Relaxed crystal structures

RbCrCl3 (C2/c), relaxed in r2SCAN+U+rVV10:
{"group": "C2/c", "cell": {"a": 12.092, "b": 6.943, "c": 12.395, "beta": 93.21}, "sites": [["Rb", "8f", 0.1657, 0.4816, 0.3711], ["Cr", "4a", 0, 0, 0], ["Cr", "4e", 0, 0.9653, 0.25], ["Cl", "8f", 0.0789, 0.2136, 0.1399], ["Cl", "8f", 0.0841, 0.2739, 0.6428], ["Cl", "8f", 0.1673, 0.0144, 0.9074]]}

TlCrCl3 (C2/c), relaxed in r2SCAN+U+rVV10:
{"group": "C2/c", "cell": {"a": 11.802, "b": 6.855, "c": 12.487, "beta": 95.86}, "sites": [["Tl", "8f", 0.1663, 0.4842, 0.3688], ["Cr", "4a", 0, 0, 0], ["Cr", "4e", 0, 0.9659, 0.25], ["Cl", "8f", 0.0814, 0.2141, 0.1435], ["Cl", "8f", 0.0873, 0.2744, 0.6475], ["Cl", "8f", 0.1707, 0.0173, 0.9146]]}

Rb2CrVCl6 (C2/m), relaxed in r2SCAN+U+rVV10:
{"group": "C2/m", "cell": {"a": 12.26, "b": 6.887, "c": 6.035, "beta": 88.9}, "sites": [["Rb", "4i", 0.3274, 0, 0.2434], ["Cr", "2a", 0, 0, 0], ["V", "2c", 0, 0, 0.5], ["Cl", "4i", 0.8281, 0, 0.2892], ["Cl", "8j", 0.0761, 0.2446, 0.2365]]}

Rb2CrTiCl6 (C2/m), relaxed in r2SCAN+U+rVV10:
{"group": "C2/m", "cell": {"a": 12.261, "b": 6.928, "c": 6.155, "beta": 86.73}, "sites": [["Rb", "4i", 0.3281, 0, 0.2335], ["Cr", "2a", 0, 0, 0], ["Ti", "2c", 0, 0, 0.5], ["Cl", "4i", 0.8261, 0, 0.302], ["Cl", "8j", 0.0778, 0.244, 0.2223]]}

RbTiCl3 (C2/m), relaxed in r2SCAN+U+rVV10:
{"group": "C2/m", "cell": {"a": 12.306, "b": 7.018, "c": 6.085, "beta": 93.68}, "sites": [["Rb", "4i", 0.3349, 0, 0.2489], ["Ti", "2a", 0, 0, 0], ["Ti", "2c", 0, 0, 0.5], ["Cl", "4i", 0.1662, 0, 0.7723], ["Cl", "8j", 0.0823, 0.2505, 0.2611]]}

CrWCl6 (P-62m), relaxed in r2SCAN+U+rVV10:
{"group": "P-62m", "cell": {"a": 6.121, "c": 12.015}, "sites": [["W", "2e", 0, 0, 0.1266], ["Cr", "2e", 0, 0, 0.3778], ["Cl", "3f", 0.3169, 0, 0], ["Cl", "6i", 0.6934, 0, 0.2589], ["Cl", "3g", 0.2994, 0, 0.5]]}

Rb2CrMoCl6 (C2/c), relaxed in r2SCAN+U+rVV10:
{"group": "C2/c", "cell": {"a": 12.086, "b": 6.977, "c": 13.067, "beta": 96.22}, "sites": [["Rb", "8f", 0.1648, 0.4635, 0.3702], ["Mo", "4a", 0, 0, 0], ["Cr", "4e", 0, 0.9413, 0.25], ["Cl", "8f", 0.0848, 0.1905, 0.1539], ["Cl", "8f", 0.0893, 0.2953, 0.6568], ["Cl", "8f", 0.1725, 0.0307, 0.9127]]}

CrWCl6 (Pmma), relaxed in r2SCAN+U+rVV10:
{"group": "Pmma", "cell": {"a": 5.969, "b": 10.631, "c": 6.134}, "sites": [["W", "2a", 0, 0, 0], ["Cr", "2d", 0, 0.5, 0.5], ["Cl", "2e", 0.25, 0, 0.319], ["Cl", "4k", 0.25, 0.1599, 0.8425], ["Cl", "2f", 0.25, 0.5, 0.7974], ["Cl", "4k", 0.25, 0.3515, 0.3501]]}

Rb2CrTiCl6 (C2/c), relaxed in r2SCAN+U+rVV10:
{"group": "C2/c", "cell": {"a": 12.055, "b": 7.06, "c": 12.384, "beta": 95.68}, "sites": [["Rb", "8f", 0.1601, 0.48, 0.3762], ["Cr", "4a", 0, 0, 0], ["Ti", "4e", 0, 0.9639, 0.25], ["Cl", "8f", 0.0821, 0.2185, 0.1357], ["Cl", "8f", 0.0923, 0.2778, 0.6399], ["Cl", "8f", 0.1607, 0.0234, 0.9015]]}

Rb2CrTiCl6 (C2), relaxed in r2SCAN+U+rVV10:
{"group": "C2", "cell": {"a": 7.05, "b": 12.076, "c": 12.268, "beta": 86.67}, "sites": [["Rb", "2a", 0, 0.667, 0], ["Rb", "2b", 0, 0.6793, 0.5], ["Rb", "4c", -0.0162, 0.3394, 0.2482], ["Cr", "4c", -0.0162, 0.0004, 0.1261], ["Ti", "4c", -0.0145, 0.0113, 0.375], ["Cl", "2a", 0, 0.1558, 0], ["Cl", "4c", 0.2536, 0.9153, 0.9767], ["Cl", "4c", 0.7254, 0.0942, 0.27], ["Cl", "4c", -0.016, 0.8439, 0.2489], ["Cl", "4c", 0.2246, 0.0862, 0.2285], ["Cl", "2b", 0, 0.1782, 0.5], ["Cl", "4c", 0.248, 0.9288, 0.4808]]}
